Relaxed structures: F-43m ZnS(110) on Pnma LaAsTe(001)

5 cells of ZnS(110) on 3 of LaAsTe(001), with [1-11] along [1-10]; the film is strained by +1.2% and −3.9% in the plane and +1.0% along its normal. The learned potential PET-MAD placed the film on the substrate, for up to three pairs of terminations. DFT then relaxed up to 6 Å on each side of the interface, with the rest of the substrate held and the rest of the film rigid, and the same atoms of each slab alone.

The strained slab of F-43m ZnS(110) alone (50 S and 50 Zn atoms), relaxed in r2SCAN+rVV10:
100
Lattice="4.1834 7.8981 0 -8.3667 7.8981 0 0 0 30.72" pbc="T T F"
S -1.038 1.083 6.598
S -3.547 5.822 6.598
S -0.202 7.403 6.598
S -6.058 10.559 6.598
S -2.711 12.141 6.598
Zn -1.408 5.625 7.189
Zn 1.937 7.205 7.189
Zn -7.265 8.783 7.187
Zn -3.918 10.363 7.187
Zn -0.571 11.943 7.187
Zn -1.618 2.126 8.567
Zn 1.728 3.706 8.566
Zn -4.128 6.866 8.566
Zn -0.781 8.447 8.567
Zn -3.291 13.184 8.567
S -0.556 4.16 8.685
S 2.792 5.74 8.687
S -6.412 7.32 8.686
S -3.065 8.9 8.685
S 0.282 10.479 8.686
S -0.151 7.337 10.549
S -6.008 10.496 10.55
S -2.66 12.076 10.55
S -0.988 1.017 10.55
Zn -1.221 5.303 10.6
S -3.498 5.758 10.55
Zn 2.126 6.882 10.6
Zn -7.077 8.462 10.6
Zn -3.731 10.042 10.6
Zn -0.383 11.622 10.6
Zn -1.626 2.133 12.486
Zn 1.721 3.712 12.486
S -0.556 4.159 12.486
S 2.791 5.739 12.486
Zn -4.136 6.871 12.486
S -6.412 7.318 12.486
Zn -0.789 8.451 12.486
S -3.066 8.898 12.486
S 0.281 10.478 12.486
Zn -3.299 13.19 12.486
S -0.974 1 14.403
Zn -1.207 5.292 14.403
S -3.484 5.739 14.403
Zn 2.139 6.872 14.403
S -0.137 7.318 14.403
Zn -7.064 8.451 14.403
Zn -3.717 10.031 14.403
S -5.994 10.478 14.403
Zn -0.371 11.61 14.403
S -2.647 12.057 14.403
Zn -1.626 2.133 16.32
Zn 1.721 3.712 16.32
S -0.556 4.159 16.32
S 2.791 5.739 16.32
Zn -4.136 6.871 16.32
S -6.412 7.318 16.32
Zn -0.789 8.451 16.32
S -3.066 8.898 16.32
S 0.281 10.478 16.32
Zn -3.299 13.19 16.32
S -0.974 1 18.237
Zn -1.207 5.292 18.236
S -3.484 5.739 18.237
Zn 2.139 6.872 18.236
S -0.137 7.318 18.237
Zn -7.064 8.451 18.236
Zn -3.717 10.031 18.236
S -5.994 10.478 18.237
Zn -0.371 11.61 18.236
S -2.647 12.057 18.237
Zn -1.636 2.141 20.121
Zn 1.711 3.72 20.121
Zn -4.146 6.88 20.121
Zn -0.799 8.459 20.121
Zn -3.309 13.198 20.121
S -0.566 4.176 20.174
S 2.78 5.755 20.174
S -6.423 7.335 20.174
S -3.076 8.915 20.174
S 0.27 10.494 20.174
S -0.971 0.998 22.037
S -3.481 5.737 22.037
S -0.135 7.317 22.037
S -5.992 10.476 22.037
S -2.645 12.056 22.037
Zn -1.198 5.283 22.155
Zn 2.149 6.863 22.155
Zn -7.054 8.442 22.155
Zn -3.708 10.022 22.155
Zn -0.361 11.602 22.155
Zn -1.824 2.46 23.533
Zn 1.523 4.04 23.533
Zn -4.334 7.199 23.533
Zn -0.987 8.779 23.533
Zn -3.497 13.518 23.533
S -0.617 4.239 24.122
S 2.73 5.818 24.122
S -6.474 7.398 24.122
S -3.127 8.977 24.122
S 0.22 10.557 24.122
